Relaxed structures: P63/m Si3N4(11-20) on R-3m AgScO2(0001)

2 cells of Si3N4(11-20) on 8 of AgScO2(0001), with [0001] along [1-100]; the film is strained by −2.7% and −4.5% in the plane and +2.5% along its normal. The learned potential PET-MAD placed the film on the substrate, for up to three pairs of terminations. DFT then relaxed up to 6 Å on each side of the interface, with the rest of the substrate held and the rest of the film rigid, and the same atoms of each slab alone.

The interface (24 Ag, 80 N, 48 O, 24 Sc and 60 Si atoms), relaxed in r2SCAN+rVV10:
236
Lattice="-4.7991 -2.7708 0 6.3988 -11.083 0 0 0 51.84" pbc="T T F"
Ag 1.699 -11.942 6.742
Ag 0.099 -9.171 6.742
Ag -1.501 -6.401 6.742
Ag -3.1 -3.63 6.742
O 1.614 -13.84 8.136
O 0.014 -11.069 8.136
O -1.586 -8.298 8.136
O -3.185 -5.528 8.136
O 3.186 -11.084 8.216
O 1.587 -8.313 8.216
O -0.013 -5.542 8.216
O -1.613 -2.772 8.216
Sc 4.78 -10.164 9.148
Sc 3.18 -7.393 9.148
Sc 1.581 -4.622 9.148
Sc -0.019 -1.852 9.148
Sc 3.217 -12.913 9.272
Sc 1.617 -10.142 9.272
Sc 0.018 -7.371 9.272
Sc -1.582 -4.601 9.272
O 1.572 -12.018 10.237
O 4.823 -11.989 10.227
O -0.027 -9.247 10.237
O 3.223 -9.218 10.227
O -1.627 -6.477 10.237
O 1.623 -6.447 10.227
O -3.227 -3.706 10.237
O 0.023 -3.676 10.227
Ag 1.6 -12.007 12.289
Ag 0 -9.236 12.289
Ag 3.199 -9.236 12.289
Ag -1.6 -6.465 12.289
Ag 1.6 -6.465 12.289
Ag -3.199 -3.694 12.289
Ag 0 -3.694 12.289
Ag -1.6 -0.924 12.289
O 1.6 -12.007 14.356
O 0 -9.236 14.356
O 3.199 -9.236 14.356
O -1.6 -6.465 14.356
O 1.6 -6.465 14.356
O -3.199 -3.694 14.356
O 0 -3.694 14.356
O -1.6 -0.924 14.356
Sc 3.199 -11.083 15.385
Sc 1.6 -8.312 15.385
Sc 4.799 -8.312 15.385
Sc 0 -5.542 15.385
Sc 3.199 -5.542 15.385
Sc -1.6 -2.771 15.385
Sc 1.6 -2.771 15.385
Sc 0 0 15.385
O 1.6 -10.159 16.413
O 4.799 -10.159 16.413
O 0 -7.389 16.413
O 3.199 -7.389 16.413
O -1.6 -4.618 16.413
O 1.6 -4.618 16.413
O -3.199 -1.847 16.413
O 0 -1.847 16.413
Ag 1.6 -10.159 18.48
Ag 4.799 -10.159 18.48
Ag 0 -7.389 18.48
Ag 3.199 -7.389 18.48
Ag -1.6 -4.618 18.48
Ag 1.6 -4.618 18.48
Ag -3.199 -1.847 18.48
Ag 0 -1.847 18.48
O 3.172 -12.911 20.523
O 4.777 -10.157 20.522
O 1.591 -10.129 20.54
O -0.006 -7.449 20.51
O 3.224 -7.448 20.532
O -1.53 -4.607 20.544
O 1.543 -4.621 20.531
O -0.006 -1.82 20.529
Sc 1.565 -11.96 21.472
Sc 1.611 -6.454 21.508
Sc -3.14 -3.749 21.522
Sc -1.57 -0.958 21.465
Sc 3.2 -9.227 21.58
Sc -1.634 -6.507 21.622
Sc -0.069 -9.231 21.66
Sc 0.009 -3.727 21.83
O 3.166 -5.571 22.539
O -3.203 -5.49 22.459
O 3.178 -11.075 22.603
O 4.814 -8.392 22.631
O 1.575 -8.294 22.605
O 0.04 -5.721 22.599
O -1.647 -2.716 22.555
O 1.535 -13.735 22.71
Ag 3.36 -12.639 24.025
Ag 5.083 -10.011 24.242
Ag 1.698 -8.903 24.52
Ag 0.282 -6.362 24.665
N 0.343 -3.971 24.697
N -1.955 -5.398 24.823
Si 1.327 -2.856 25.367
Si -1.091 -4.168 25.469
N -1.984 -2.62 25.729
N 0.426 -1.315 25.713
Si -1.261 -1.019 25.749
N 4.644 -8.793 26.02
N 2.191 -10.044 26.163
Si -3.478 -2.888 26.47
Si 1.243 -11.204 26.849
Si 3.658 -9.81 26.895
Si 0.024 -6.185 27.147
N 2.148 -12.684 27.206
N 4.536 -11.324 27.163
N -0.814 -4.676 27.183
N 1.541 -3.283 27.158
Si 2.285 -4.579 27.798
N -0.912 -7.287 28.195
N 1.428 -5.928 28.214
N -3.095 -3.558 28.265
Si -1.348 -3.792 28.483
Si 0.978 -2.366 28.456
N -0.684 -2.238 28.526
N 1.007 -10.769 28.584
N 3.424 -9.363 28.596
Si 4.859 -11.856 28.739
Si 2.414 -13.145 28.806
Si 1.999 -9.691 29.439
Si 4.394 -8.291 29.46
N 3.499 -12.237 29.704
N 5.883 -10.872 29.702
N 1.168 -8.216 29.718
Si -0.498 -8.075 29.695
N 3.559 -6.813 29.726
Si 1.881 -6.7 29.703
N 1.47 -3.171 29.941
N -0.996 -4.506 30.018
Si -1.894 -5.68 30.849
Si 0.485 -4.282 30.838
N 2.308 -10.217 31.067
N 4.708 -8.831 31.075
N -1.049 -7.147 31.055
N 1.338 -5.752 31.054
Si 3.154 -11.673 31.276
Si 5.553 -10.288 31.276
N 2.198 -12.787 32.132
N 4.597 -11.402 32.132
Si 1.794 -9.312 32.432
N 0.114 -9.173 32.434
Si 4.194 -7.927 32.432
N 2.514 -7.787 32.434
N -2.208 -5.161 32.466
N 0.191 -3.776 32.466
Si -0.731 -7.711 32.663
Si 1.668 -6.326 32.663
Si -1.217 -4.106 33.36
Si 1.182 -2.72 33.36
N 0.26 -6.656 33.558
N 2.659 -5.271 33.558
N -2.062 -2.643 33.59
Si -3.742 -2.504 33.59
N 0.338 -1.258 33.59
Si -1.343 -1.119 33.59
N 2.254 -10.114 33.89
N 4.654 -8.728 33.89
Si 1.298 -11.227 34.747
Si 3.697 -9.841 34.747
N 2.142 -12.693 34.964
N 4.542 -11.308 34.964
N -0.892 -4.666 34.955
N 1.507 -3.281 34.955
Si -0.046 -6.132 35.172
Si 2.354 -4.746 35.172
N -1.002 -7.246 36.028
N 1.398 -5.861 36.028
Si -1.405 -3.771 36.328
N -3.085 -3.631 36.329
Si 0.994 -2.385 36.328
N -0.685 -2.246 36.329
N 0.991 -10.702 36.361
N 3.391 -9.317 36.361
Si 2.468 -13.253 36.559
Si 4.868 -11.867 36.559
Si 1.982 -9.647 37.255
Si 4.382 -8.262 37.255
N 3.459 -12.198 37.453
N 5.859 -10.812 37.453
N 1.138 -8.185 37.485
Si -0.543 -8.046 37.486
N 3.537 -6.8 37.485
Si 1.857 -6.66 37.486
N -0.945 -4.572 37.785
N 1.454 -3.187 37.785
Si -1.902 -5.685 38.642
Si 0.498 -4.3 38.642
N 2.307 -10.208 38.85
N 4.707 -8.822 38.85
N -1.057 -7.152 38.859
N 1.343 -5.766 38.859
Si 3.164 -11.688 39.062
Si 5.564 -10.303 39.062
N 2.231 -12.842 39.942
N 4.631 -11.457 39.942
Si 1.736 -9.217 40.143
Si 4.136 -7.832 40.143
N 0.079 -9.117 40.229
N 2.478 -7.732 40.229
N -2.238 -5.105 40.223
N 0.161 -3.72 40.223
Si -0.784 -7.627 40.494
Si 1.616 -6.242 40.494
Si -1.124 -4.264 41.178
Si 1.275 -2.879 41.178
N 0.183 -6.529 41.317
N 2.582 -5.144 41.317
Si -3.708 -2.558 41.432
Si -1.309 -1.172 41.432
N -2.01 -2.726 41.613
N 0.389 -1.341 41.613
N 2.212 -10.036 41.662
N 4.612 -8.65 41.662
Si 1.383 -11.369 42.211
Si 3.782 -9.983 42.211
N 2.142 -12.693 42.714
N 4.542 -11.308 42.714
N -0.898 -4.671 42.8
N 1.501 -3.286 42.8
Si 0.012 -6.239 43.152
Si 2.412 -4.853 43.152
Si -1.623 -3.409 43.608
Si 0.777 -2.023 43.608
N -0.945 -7.352 43.824
N 1.454 -5.967 43.824
N -3.164 -3.511 44.254
N -0.764 -2.126 44.254
Si 2.321 -13.008 44.574
Si 4.721 -11.622 44.574
N 3.219 -11.791 45.116
N 5.618 -10.406 45.116

The interface (24 Ag, 80 N, 48 O, 24 Sc and 60 Si atoms), relaxed in r2SCAN+rVV10:
236
Lattice="-4.7991 -2.7708 0 6.3988 -11.083 0 0 0 53.76" pbc="T T F"
Ag 1.699 -11.942 6.59
Ag 0.099 -9.171 6.59
Ag -1.501 -6.401 6.59
Ag -3.1 -3.63 6.59
O 1.614 -13.84 7.983
O 0.014 -11.069 7.983
O -1.586 -8.298 7.983
O -3.185 -5.528 7.983
O 3.186 -11.084 8.063
O 1.587 -8.313 8.063
O -0.013 -5.542 8.063
O -1.613 -2.772 8.063
Sc 4.78 -10.164 8.996
Sc 3.18 -7.393 8.996
Sc 1.581 -4.622 8.996
Sc -0.019 -1.852 8.996
Sc 3.217 -12.913 9.119
Sc 1.617 -10.142 9.119
Sc 0.018 -7.371 9.119
Sc -1.582 -4.601 9.119
O 1.572 -12.018 10.084
O 4.823 -11.989 10.074
O -0.027 -9.247 10.084
O 3.223 -9.218 10.074
O -1.627 -6.477 10.084
O 1.623 -6.447 10.074
O -3.227 -3.706 10.084
O 0.023 -3.676 10.074
Ag 1.6 -12.007 12.137
Ag 0 -9.236 12.137
Ag 3.199 -9.236 12.137
Ag -1.6 -6.465 12.137
Ag 1.6 -6.465 12.137
Ag -3.199 -3.694 12.137
Ag 0 -3.694 12.137
Ag -1.6 -0.924 12.137
O 1.6 -12.007 14.203
O 0 -9.236 14.203
O 3.199 -9.236 14.203
O -1.6 -6.465 14.203
O 1.6 -6.465 14.203
O -3.199 -3.694 14.203
O 0 -3.694 14.203
O -1.6 -0.924 14.203
Sc 3.199 -11.083 15.232
Sc 1.6 -8.312 15.232
Sc 4.799 -8.312 15.232
Sc 0 -5.542 15.232
Sc 3.199 -5.542 15.232
Sc -1.6 -2.771 15.232
Sc 1.6 -2.771 15.232
Sc 0 0 15.232
O 1.6 -10.159 16.261
O 4.799 -10.159 16.261
O 0 -7.389 16.261
O 3.199 -7.389 16.261
O -1.6 -4.618 16.261
O 1.6 -4.618 16.261
O -3.199 -1.847 16.261
O 0 -1.847 16.261
Ag 1.6 -10.159 18.327
Ag 4.799 -10.159 18.327
Ag 0 -7.389 18.327
Ag 3.199 -7.389 18.327
Ag -1.6 -4.618 18.327
Ag 1.6 -4.618 18.327
Ag -3.199 -1.847 18.327
Ag 0 -1.847 18.327
O 3.197 -12.87 20.389
O 1.578 -10.119 20.352
O 4.774 -10.141 20.389
O -0.085 -7.3 20.386
O 3.096 -7.343 20.352
O -1.616 -4.576 20.415
O 1.545 -4.556 20.433
O -0.11 -1.839 20.417
Sc -0.09 -9.19 21.242
Sc -3.28 -3.687 21.295
Sc 1.565 -11.938 21.412
Sc 3.189 -9.209 21.364
Sc 4.757 -11.918 21.505
Sc -1.646 -6.44 21.526
Sc 1.517 -6.373 21.476
Sc -0.022 -3.663 21.522
O 1.552 -8.256 22.33
O 1.608 -13.787 22.432
O -0.04 -10.988 22.364
O 3.122 -11.019 22.46
O 3.193 -5.642 22.503
O -3.24 -5.463 22.457
O -0.079 -5.483 22.504
O -1.774 -2.702 22.603
Ag -3.358 -2.012 23.936
Ag -1.747 -4.659 24.03
Ag 1.275 -9.275 24.055
Ag 3.411 -7.376 24.112
N 2.038 -11.994 25.714
N 4.386 -10.564 25.716
Si 3.456 -9.018 25.902
Si 3.721 -12.081 25.958
Si 1.189 -10.408 26
Si 5.74 -10.147 26.636
N 2.216 -9.509 27.022
N 4.833 -8.495 27.067
N -2.201 -1.838 27.323
N 0.108 -0.316 27.433
Si -3.118 -3.038 28.209
Si -0.721 -1.633 28.225
N -2.313 -4.494 28.341
N 0.15 -3.043 28.366
N 1.684 -7.293 28.527
N 3.061 -6.556 28.458
Si 2.012 -8.986 28.644
Si 4.325 -7.74 28.65
N 3.51 -8.98 29.428
N 0.924 -10.008 29.462
N -1.021 -6.593 29.556
Si 2.96 -5.291 29.723
Si 0.655 -6.589 29.761
N 1.308 -5.059 29.77
N -3.449 -2.422 29.785
N -1.075 -1.031 29.805
Si -1.914 -5.078 29.899
Si 0.454 -3.609 29.95
Si -2.446 -1.429 30.716
Si -0.028 -0.034 30.702
N -0.943 -4.023 30.869
N 1.495 -2.611 30.883
N 3.094 -11.065 30.99
Si 1.428 -10.882 30.961
Si 3.868 -9.577 30.987
N 5.546 -9.645 30.965
N 3.431 -6.023 31.227
N 1.017 -7.39 31.253
Si 0.068 -8.518 32.083
Si 2.481 -7.149 32.084
N 0.916 -9.987 32.303
N 3.328 -8.623 32.293
N -2.095 -1.998 32.289
N 0.299 -0.612 32.282
Si -1.249 -3.462 32.501
Si 1.151 -2.076 32.501
N -2.205 -4.576 33.357
N 0.195 -3.19 33.357
Si 3.79 -12.184 33.657
N 2.111 -12.044 33.658
Si 6.19 -10.798 33.657
N 4.51 -10.659 33.658
N -0.212 -8.032 33.69
N 2.188 -6.647 33.69
Si 1.265 -10.583 33.888
Si 3.664 -9.197 33.888
Si 0.779 -6.977 34.584
Si 3.179 -5.592 34.584
N 2.256 -9.528 34.782
N 4.655 -8.142 34.782
N -0.065 -5.515 34.814
Si -1.746 -5.375 34.815
N 2.334 -4.129 34.814
Si 0.653 -3.99 34.815
N -2.148 -1.902 35.114
N 0.251 -0.516 35.114
Si -3.105 -3.015 35.971
Si -0.705 -1.63 35.971
N 1.104 -7.538 36.179
N 3.503 -6.152 36.179
N -2.26 -4.482 36.189
N 0.139 -3.096 36.189
Si 1.951 -9.003 36.396
Si 4.35 -7.618 36.396
N 0.994 -10.117 37.252
N 3.394 -8.732 37.252
Si 0.591 -6.642 37.552
N -1.089 -6.503 37.553
Si 2.991 -5.257 37.552
N 1.311 -5.117 37.553
N -3.411 -2.491 37.586
N -1.012 -1.105 37.586
Si -1.934 -5.041 37.783
Si 0.465 -3.656 37.783
Si -2.42 -1.436 38.48
Si -0.021 -0.05 38.48
N 3.134 -11.056 38.709
Si 1.453 -10.917 38.71
N 5.534 -9.671 38.709
Si 3.853 -9.532 38.71
N -0.943 -3.986 38.677
N 1.456 -2.601 38.677
N 1.051 -7.443 39.01
N 3.451 -6.058 39.01
Si 0.094 -8.556 39.867
Si 2.494 -7.171 39.867
N 0.939 -10.023 40.084
N 3.339 -8.638 40.084
N -2.096 -1.996 40.074
N 0.304 -0.611 40.074
Si -1.241 -3.471 40.299
Si 1.158 -2.086 40.299
N -2.204 -4.575 41.137
N 0.196 -3.189 41.137
Si 3.775 -12.169 41.417
N 2.102 -12.041 41.401
Si 6.175 -10.783 41.417
N 4.501 -10.656 41.401
N -0.214 -8.024 41.464
N 2.185 -6.639 41.464
Si 1.26 -10.583 41.684
Si 3.659 -9.198 41.684
Si 0.774 -6.965 42.393
Si 3.174 -5.579 42.393
N 2.286 -9.589 42.594
N 4.686 -8.204 42.594
N -0.07 -5.503 42.576
Si -1.744 -5.374 42.646
N 2.33 -4.118 42.576
Si 0.656 -3.989 42.646
N -2.185 -1.846 42.906
N 0.214 -0.46 42.906
Si -3.065 -3.092 43.663
Si -0.665 -1.706 43.663
N 1.095 -7.514 43.962
N 3.494 -6.128 43.962
N -2.257 -4.482 43.998
N 0.142 -3.097 43.998
Si 1.915 -8.947 44.175
Si 4.314 -7.562 44.175
N 1.01 -10.151 45.035
N 3.41 -8.766 45.035
N -3.52 -2.306 45.282
N -1.121 -0.921 45.282
Si 3.726 -12.085 45.828
Si 6.125 -10.7 45.828
Si 1.273 -10.611 46.669
Si 3.673 -9.226 46.669
N 3.051 -10.921 46.781
N 5.45 -9.535 46.781

The strained slab of P63/m Si3N4(11-20) alone (80 N and 60 Si atoms), relaxed in r2SCAN+rVV10:
140
Lattice="-4.7991 -2.7708 0 6.3988 -11.083 0 0 0 34.56" pbc="T T F"
N 1.685 -11.673 6.737
N 4.078 -10.288 6.75
Si 0.759 -10.073 6.901
Si 3.157 -8.687 6.907
Si 3.238 -11.599 7.268
Si 5.414 -9.818 7.692
N 1.821 -9.173 7.964
N 4.509 -8.221 8.134
N -2.567 -1.532 8.415
N 6.157 -11.091 8.496
Si -3.477 -2.755 9.286
Si -1.064 -1.325 9.292
N -2.656 -4.197 9.406
N -0.206 -2.741 9.424
N 2.719 -6.285 9.515
Si 1.656 -8.705 9.633
N 1.341 -7.005 9.578
Si 3.987 -7.474 9.682
N 3.154 -8.722 10.438
N 0.583 -9.721 10.493
N -1.369 -6.309 10.605
Si 0.308 -6.302 10.806
Si 2.612 -5.009 10.767
N 0.96 -4.77 10.809
N 2.599 -13.22 10.857
N 4.972 -11.822 10.87
Si -2.259 -4.793 10.957
Si 0.106 -3.32 11.002
Si 3.601 -12.219 11.777
Si 6.014 -10.819 11.763
N -1.286 -3.738 11.927
N 1.15 -2.328 11.94
N 2.739 -10.774 12.044
Si 1.074 -10.585 12.003
Si 3.507 -9.283 12.018
N 5.186 -9.347 12.008
N 0.668 -7.096 12.304
N 3.082 -5.732 12.276
Si -0.281 -8.225 13.134
Si 2.132 -6.857 13.134
N 2.977 -8.332 13.337
N -2.444 -1.707 13.347
N -0.051 -0.318 13.338
N 0.565 -9.694 13.353
Si -1.599 -3.169 13.553
Si 0.801 -1.784 13.553
N -2.555 -4.283 14.409
N -0.155 -2.898 14.409
Si 3.441 -11.891 14.709
N 1.761 -11.752 14.71
Si 5.84 -10.505 14.709
N 4.16 -10.366 14.71
N -0.562 -7.739 14.742
N 1.838 -6.354 14.742
Si 0.915 -10.29 14.94
Si 3.315 -8.905 14.94
Si 0.429 -6.684 15.636
Si 2.829 -5.299 15.636
N 1.906 -9.235 15.834
N 4.306 -7.85 15.834
N -0.415 -5.222 15.866
Si -2.096 -5.083 15.867
N 1.984 -3.837 15.866
Si 0.304 -3.697 15.867
N -2.498 -1.609 16.166
N -0.099 -0.224 16.166
Si -3.455 -2.722 17.023
Si -1.055 -1.337 17.023
N 0.754 -7.245 17.231
N 3.154 -5.859 17.231
N -2.61 -4.189 17.241
N -0.21 -2.804 17.241
Si 1.601 -8.71 17.448
Si 4 -7.325 17.448
N 0.645 -9.825 18.304
N 3.044 -8.439 18.304
Si 0.241 -6.349 18.604
N -1.438 -6.21 18.605
Si 2.641 -4.964 18.604
N 0.961 -4.825 18.605
N -3.761 -2.198 18.637
N -1.361 -0.813 18.637
Si -2.284 -4.748 18.835
Si 0.115 -3.363 18.835
Si 3.629 -12.226 19.531
Si 6.028 -10.841 19.531
N -1.293 -3.693 19.729
N 1.106 -2.308 19.729
N 2.784 -10.763 19.761
Si 1.104 -10.624 19.762
N 5.184 -9.378 19.761
Si 3.503 -9.239 19.762
N 0.701 -7.151 20.062
N 3.101 -5.765 20.062
Si -0.255 -8.264 20.918
Si 2.144 -6.878 20.918
N 0.59 -9.73 21.136
N 2.989 -8.345 21.136
N -2.445 -1.703 21.126
N -0.046 -0.318 21.126
Si -1.591 -3.178 21.351
Si 0.808 -1.793 21.351
N -2.553 -4.282 22.189
N -0.154 -2.897 22.189
Si 3.425 -11.876 22.469
N 1.752 -11.749 22.453
Si 5.825 -10.491 22.469
N 4.151 -10.363 22.453
N -0.564 -7.731 22.516
N 1.836 -6.346 22.516
Si 0.91 -10.29 22.736
Si 3.31 -8.905 22.736
Si 0.424 -6.672 23.445
Si 2.824 -5.287 23.445
N 1.936 -9.297 23.646
N 4.336 -7.911 23.646
N -0.419 -5.21 23.628
N 1.98 -3.825 23.628
Si -2.094 -5.081 23.698
Si 0.306 -3.696 23.698
N -2.535 -1.553 23.958
N -0.135 -0.167 23.958
Si -3.415 -2.799 24.714
Si -1.015 -1.414 24.714
N 0.745 -7.221 25.013
N 3.145 -5.836 25.013
N -2.607 -4.189 25.049
N -0.207 -2.804 25.049
Si 1.565 -8.654 25.227
Si 3.965 -7.269 25.227
N 0.66 -9.859 26.087
N 3.06 -8.473 26.087
N 2.529 -13.096 26.334
N 4.928 -11.711 26.334
Si 3.376 -11.792 26.88
Si 5.776 -10.407 26.88
Si 0.924 -10.318 27.721
Si 3.323 -8.933 27.721
N 2.701 -10.628 27.833
N 5.101 -9.242 27.833
